Relaxed structures: P63/mcm Ta5N6(0001) on Fm-3m SrS(100)

5 cells of Ta5N6(0001) on 6 of SrS(100), with [1-100] along [011]; the film is strained by −1.2% and −4.9% in the plane and +2.3% along its normal. The learned potential PET-MAD placed the film on the substrate, for up to three pairs of terminations. DFT then relaxed up to 6 Å on each side of the interface, with the rest of the substrate held and the rest of the film rigid, and the same atoms of each slab alone.

The interface (90 N, 36 S, 36 Sr and 75 Ta atoms), relaxed in r2SCAN+rVV10:
237
Lattice="-8.5205 0 0 -4.2603 -12.7808 0 0 0 46.08" pbc="T T F"
S -12.777 -12.777 6.746
S -8.517 -12.777 6.746
S -8.517 -8.517 6.746
S -4.257 -8.517 6.746
S -8.517 -4.257 6.746
S -4.257 -4.257 6.746
Sr -10.647 -10.648 6.792
Sr -6.387 -10.648 6.792
Sr -10.647 -6.388 6.792
Sr -6.387 -6.388 6.792
Sr -6.387 -2.128 6.792
Sr -2.126 -2.128 6.792
Sr -12.776 -12.777 9.733
Sr -8.516 -12.777 9.733
S -10.648 -10.646 9.749
S -6.387 -10.646 9.749
Sr -8.516 -8.517 9.733
Sr -4.255 -8.517 9.733
S -10.648 -6.386 9.749
S -6.387 -6.386 9.749
Sr -8.516 -4.256 9.733
Sr -4.255 -4.256 9.733
S -6.387 -2.126 9.749
S -2.127 -2.126 9.749
Sr -10.651 -10.651 12.756
Sr -6.39 -10.651 12.756
S -8.52 -8.521 12.756
S -4.26 -8.521 12.756
Sr -6.39 -6.39 12.756
Sr -2.13 -6.39 12.756
S -8.521 -4.26 12.756
S -4.26 -4.26 12.756
Sr -6.39 -2.13 12.756
Sr -2.13 -2.13 12.756
S -4.26 0 12.756
S 0 0 12.756
S -10.651 -10.651 15.768
S -6.39 -10.651 15.768
Sr -8.52 -8.521 15.768
Sr -4.26 -8.521 15.768
S -6.39 -6.39 15.768
S -2.13 -6.39 15.768
Sr -8.521 -4.26 15.768
Sr -4.26 -4.26 15.768
S -6.39 -2.13 15.768
S -2.13 -2.13 15.768
Sr -4.26 0 15.768
Sr 0 0 15.768
Sr -6.391 -10.642 18.677
Sr -10.651 -6.399 18.749
Sr -2.13 -2.148 18.68
S -4.241 -0.006 18.746
S -0.02 -0.005 18.748
Sr -10.65 -10.68 18.787
S -8.526 -8.529 18.804
S -4.255 -8.531 18.806
Sr -6.39 -6.384 18.76
S -8.51 -4.257 18.811
S -4.271 -4.257 18.811
Sr -6.391 -2.103 18.795
Sr -8.393 -12.769 21.643
Sr -4.392 -12.765 21.645
S -6.394 -10.604 21.637
S -2.131 -2.158 21.644
Sr -8.51 -8.571 21.742
Sr -4.271 -8.577 21.746
S -10.65 -6.488 21.758
S -6.387 -6.285 21.796
Sr -8.563 -4.238 21.757
Sr -4.212 -4.248 21.757
S -10.649 -10.883 21.882
S -6.392 -1.881 21.93
Ta -10.652 -12.778 24.023
Ta -6.398 -10.229 24.063
Ta -10.652 -7.489 24.073
Ta -6.395 -5.178 24.078
Ta -2.135 -2.438 24.072
N -12.061 -11.893 24.971
N -9.239 -11.908 24.977
N -6.406 -11.869 25.047
N -7.812 -9.313 24.969
N -4.969 -9.329 24.962
N -10.664 -9.209 25.001
N -9.215 -6.746 25.047
N -3.562 -6.727 25.041
N -7.81 -4.222 24.962
N -4.97 -4.237 24.964
N -2.143 -4.137 25.004
N -3.558 -1.621 25.021
N -0.701 -1.64 25.02
N -6.406 -6.777 25.098
N -6.405 -1.614 25.075
Ta -10.643 -10.944 26.33
Ta -6.38 -3.293 26.349
Ta -7.866 -11.019 26.387
Ta -4.937 -11.042 26.373
Ta -9.203 -8.476 26.379
Ta -3.598 -8.453 26.379
Ta -6.379 -8.421 26.375
Ta -7.854 -5.897 26.419
Ta -4.949 -5.926 26.411
Ta -2.12 -5.825 26.404
Ta -9.198 -3.366 26.373
Ta -3.604 -3.345 26.38
Ta -7.849 -0.781 26.399
Ta -4.952 -0.81 26.395
Ta -2.119 -0.734 26.402
N -12.047 -11.85 27.734
N -9.255 -11.881 27.739
N -6.391 -11.84 27.746
N -10.656 -9.287 27.725
N -7.8 -9.314 27.744
N -4.983 -9.348 27.737
N -7.793 -4.185 27.742
N -4.989 -4.218 27.745
N -2.133 -4.162 27.741
N -9.247 -6.774 27.764
N -3.539 -6.751 27.76
N -6.392 -6.742 27.768
N -0.721 -1.668 27.753
N -6.394 -1.623 27.753
N -3.543 -1.643 27.755
Ta -10.671 -12.725 29.018
Ta -7.795 -12.724 29.031
Ta -6.416 -10.181 29.015
Ta -3.523 -10.169 29.021
Ta -10.68 -7.625 29.018
Ta -7.788 -7.621 29.036
Ta -6.413 -5.057 29.025
Ta -3.53 -5.053 29.034
Ta -7.788 -2.503 29.031
Ta -2.16 -2.508 29.017
N -10.662 -11.04 30.307
N -7.802 -11.042 30.309
N -4.973 -11.012 30.317
N -9.233 -8.456 30.317
N -6.402 -8.483 30.307
N -3.541 -8.485 30.309
N -7.802 -5.929 30.309
N -4.973 -5.9 30.317
N -2.142 -5.927 30.307
N -6.402 -3.371 30.307
N -3.541 -3.373 30.309
N -9.233 -3.344 30.317
N -7.802 -0.817 30.309
N -4.972 -0.787 30.317
N -2.142 -0.815 30.307
Ta -12.099 -11.9 31.665
Ta -6.361 -11.907 31.666
Ta -9.235 -11.847 31.666
Ta -10.621 -9.351 31.666
Ta -7.839 -9.344 31.665
Ta -4.974 -9.291 31.666
Ta -6.361 -6.794 31.666
Ta -3.579 -6.788 31.665
Ta -9.235 -6.734 31.666
Ta -7.839 -4.232 31.665
Ta -4.974 -4.178 31.666
Ta -2.101 -4.238 31.666
Ta -6.361 -1.682 31.666
Ta -3.579 -1.676 31.665
Ta -0.714 -1.622 31.666
N -10.664 -11.042 33.023
N -7.799 -11.042 33.023
N -4.97 -11.009 33.016
N -9.23 -8.453 33.016
N -6.404 -8.486 33.023
N -3.539 -8.486 33.023
N -7.799 -5.93 33.023
N -4.97 -5.896 33.016
N -2.143 -5.93 33.023
N -6.404 -3.374 33.023
N -3.539 -3.374 33.023
N -9.23 -3.34 33.016
N -7.799 -0.818 33.023
N -4.97 -0.784 33.016
N -2.143 -0.818 33.023
Ta -10.652 -12.722 34.342
Ta -7.81 -12.72 34.347
Ta -6.392 -10.166 34.342
Ta -3.55 -10.164 34.347
Ta -10.652 -7.61 34.342
Ta -7.81 -7.608 34.347
Ta -6.392 -5.053 34.342
Ta -3.55 -5.052 34.347
Ta -7.81 -2.496 34.347
Ta -2.132 -2.497 34.342
N -12.062 -11.848 35.645
N -6.391 -11.841 35.644
N -10.651 -9.285 35.644
N -7.801 -9.292 35.645
N -6.391 -6.729 35.644
N -3.541 -6.736 35.645
N -7.801 -4.18 35.645
N -2.131 -4.173 35.644
N -6.391 -1.617 35.644
N -3.541 -1.623 35.645
N -9.243 -11.858 35.652
N -4.982 -9.302 35.652
N -9.243 -6.746 35.652
N -4.982 -4.19 35.652
N -0.722 -1.633 35.652
Ta -10.639 -10.953 37
Ta -7.851 -11.002 36.984
Ta -4.947 -11.025 36.986
Ta -9.208 -8.469 36.986
Ta -6.379 -8.396 37
Ta -3.591 -8.446 36.984
Ta -7.851 -5.89 36.984
Ta -4.947 -5.913 36.986
Ta -2.119 -5.84 37
Ta -9.208 -3.357 36.986
Ta -6.379 -3.284 37
Ta -3.591 -3.334 36.984
Ta -7.851 -0.778 36.984
Ta -4.947 -0.801 36.986
Ta -2.119 -0.728 37
N -12.043 -11.871 38.367
N -9.256 -11.882 38.371
N -6.403 -11.799 38.364
N -7.783 -9.314 38.367
N -4.995 -9.326 38.371
N -10.663 -9.243 38.364
N -9.256 -6.77 38.371
N -3.523 -6.758 38.367
N -6.403 -6.687 38.364
N -7.783 -4.202 38.367
N -4.995 -4.214 38.371
N -2.143 -4.131 38.364
N -0.735 -1.658 38.371
N -6.403 -1.575 38.364
N -3.523 -1.646 38.367
Ta -10.653 -12.714 39.319
Ta -6.393 -10.158 39.319
Ta -10.653 -7.602 39.319
Ta -6.393 -5.046 39.319
Ta -2.132 -2.49 39.319

The strained slab of P63/mcm Ta5N6(0001) alone (90 N and 75 Ta atoms), relaxed in r2SCAN+rVV10:
165
Lattice="-8.5205 0 0 -4.2603 -12.7808 0 0 0 28.8" pbc="T T F"
Ta -10.65 -12.727 6.799
Ta -6.39 -10.171 6.799
Ta -10.65 -7.615 6.799
Ta -6.39 -5.059 6.799
Ta -2.13 -2.503 6.799
N -12.05 -11.876 7.75
N -9.239 -11.894 7.751
N -6.4 -11.823 7.754
N -10.66 -9.267 7.754
N -7.789 -9.32 7.75
N -4.979 -9.338 7.751
N -9.239 -6.782 7.751
N -3.529 -6.763 7.75
N -6.4 -6.711 7.754
N -7.789 -4.207 7.75
N -4.979 -4.226 7.751
N -2.14 -4.155 7.754
N -3.529 -1.651 7.75
N -0.718 -1.67 7.751
N -6.4 -1.599 7.754
Ta -10.635 -10.961 9.117
Ta -7.855 -11.019 9.129
Ta -4.938 -11.044 9.123
Ta -9.198 -8.488 9.123
Ta -3.595 -8.463 9.129
Ta -6.375 -8.405 9.117
Ta -7.855 -5.907 9.129
Ta -4.938 -5.932 9.123
Ta -2.115 -5.849 9.117
Ta -9.198 -3.376 9.123
Ta -3.595 -3.351 9.129
Ta -6.375 -3.293 9.117
Ta -7.855 -0.794 9.129
Ta -4.938 -0.82 9.123
Ta -2.115 -0.737 9.117
N -12.056 -11.869 10.486
N -9.241 -11.896 10.488
N -6.387 -11.853 10.478
N -10.648 -9.297 10.478
N -7.795 -9.313 10.486
N -4.981 -9.339 10.488
N -9.241 -6.783 10.488
N -3.535 -6.757 10.486
N -6.387 -6.74 10.478
N -7.795 -4.2 10.486
N -4.981 -4.227 10.488
N -2.127 -4.184 10.478
N -0.721 -1.671 10.488
N -6.387 -1.628 10.478
N -3.535 -1.644 10.486
Ta -10.675 -12.745 11.747
Ta -6.415 -10.188 11.747
Ta -10.675 -7.632 11.747
Ta -6.415 -5.076 11.747
Ta -2.154 -2.52 11.747
Ta -7.782 -12.731 11.765
Ta -3.522 -10.175 11.765
Ta -7.782 -7.619 11.765
Ta -3.522 -5.063 11.765
Ta -7.782 -2.506 11.765
N -10.66 -11.047 13.04
N -7.8 -11.049 13.043
N -6.4 -8.491 13.04
N -3.539 -8.493 13.043
N -7.8 -5.937 13.043
N -2.139 -5.935 13.04
N -6.4 -3.379 13.04
N -3.539 -3.381 13.043
N -7.8 -0.825 13.043
N -2.139 -0.823 13.04
N -4.97 -11.02 13.05
N -9.231 -8.463 13.05
N -4.97 -5.907 13.05
N -9.231 -3.351 13.05
N -4.97 -0.795 13.05
Ta -12.097 -11.908 14.398
Ta -9.232 -11.854 14.399
Ta -6.359 -11.914 14.399
Ta -10.619 -9.358 14.399
Ta -7.837 -9.352 14.398
Ta -4.972 -9.298 14.399
Ta -6.359 -6.802 14.399
Ta -3.577 -6.796 14.398
Ta -9.232 -6.742 14.399
Ta -7.837 -4.24 14.398
Ta -4.972 -4.186 14.399
Ta -2.099 -4.246 14.399
Ta -6.359 -1.69 14.399
Ta -3.577 -1.684 14.398
Ta -0.712 -1.63 14.399
N -4.968 -11.016 15.749
N -9.228 -8.46 15.749
N -4.968 -5.904 15.749
N -9.228 -3.348 15.749
N -4.968 -0.792 15.749
N -10.662 -11.05 15.757
N -7.797 -11.05 15.756
N -6.401 -8.494 15.757
N -3.537 -8.494 15.756
N -7.797 -5.938 15.756
N -2.141 -5.938 15.757
N -6.401 -3.381 15.757
N -3.537 -3.382 15.756
N -7.797 -0.825 15.756
N -2.141 -0.825 15.757
Ta -10.65 -12.73 17.075
Ta -7.808 -12.728 17.08
Ta -6.39 -10.173 17.075
Ta -3.548 -10.172 17.08
Ta -10.65 -7.617 17.075
Ta -7.808 -7.616 17.08
Ta -6.39 -5.061 17.075
Ta -3.548 -5.059 17.08
Ta -7.808 -2.503 17.08
Ta -2.13 -2.505 17.075
N -12.059 -11.856 18.379
N -9.24 -11.866 18.385
N -6.389 -11.849 18.378
N -10.649 -9.293 18.378
N -7.799 -9.3 18.379
N -4.98 -9.31 18.385
N -9.24 -6.753 18.385
N -6.389 -6.737 18.378
N -3.539 -6.744 18.379
N -7.799 -4.187 18.379
N -4.98 -4.197 18.385
N -2.129 -4.181 18.378
N -6.389 -1.624 18.378
N -3.539 -1.631 18.379
N -0.72 -1.641 18.385
Ta -10.637 -10.96 19.733
Ta -7.849 -11.01 19.717
Ta -4.945 -11.033 19.72
Ta -9.206 -8.477 19.72
Ta -3.589 -8.454 19.717
Ta -6.376 -8.404 19.733
Ta -7.849 -5.898 19.717
Ta -4.945 -5.921 19.72
Ta -2.116 -5.848 19.733
Ta -9.206 -3.365 19.72
Ta -6.376 -3.292 19.733
Ta -3.589 -3.342 19.717
Ta -7.849 -0.786 19.717
Ta -4.945 -0.808 19.72
Ta -2.116 -0.736 19.733
N -12.041 -11.878 21.1
N -9.253 -11.89 21.104
N -6.401 -11.807 21.098
N -10.661 -9.251 21.098
N -7.781 -9.322 21.1
N -4.993 -9.334 21.104
N -9.254 -6.777 21.104
N -3.52 -6.766 21.1
N -6.401 -6.695 21.098
N -7.781 -4.21 21.1
N -4.993 -4.221 21.104
N -2.14 -4.138 21.098
N -3.52 -1.654 21.1
N -0.733 -1.665 21.104
N -6.401 -1.582 21.098
Ta -10.651 -12.722 22.053
Ta -6.39 -10.166 22.053
Ta -10.651 -7.61 22.053
Ta -6.39 -5.053 22.053
Ta -2.13 -2.497 22.053
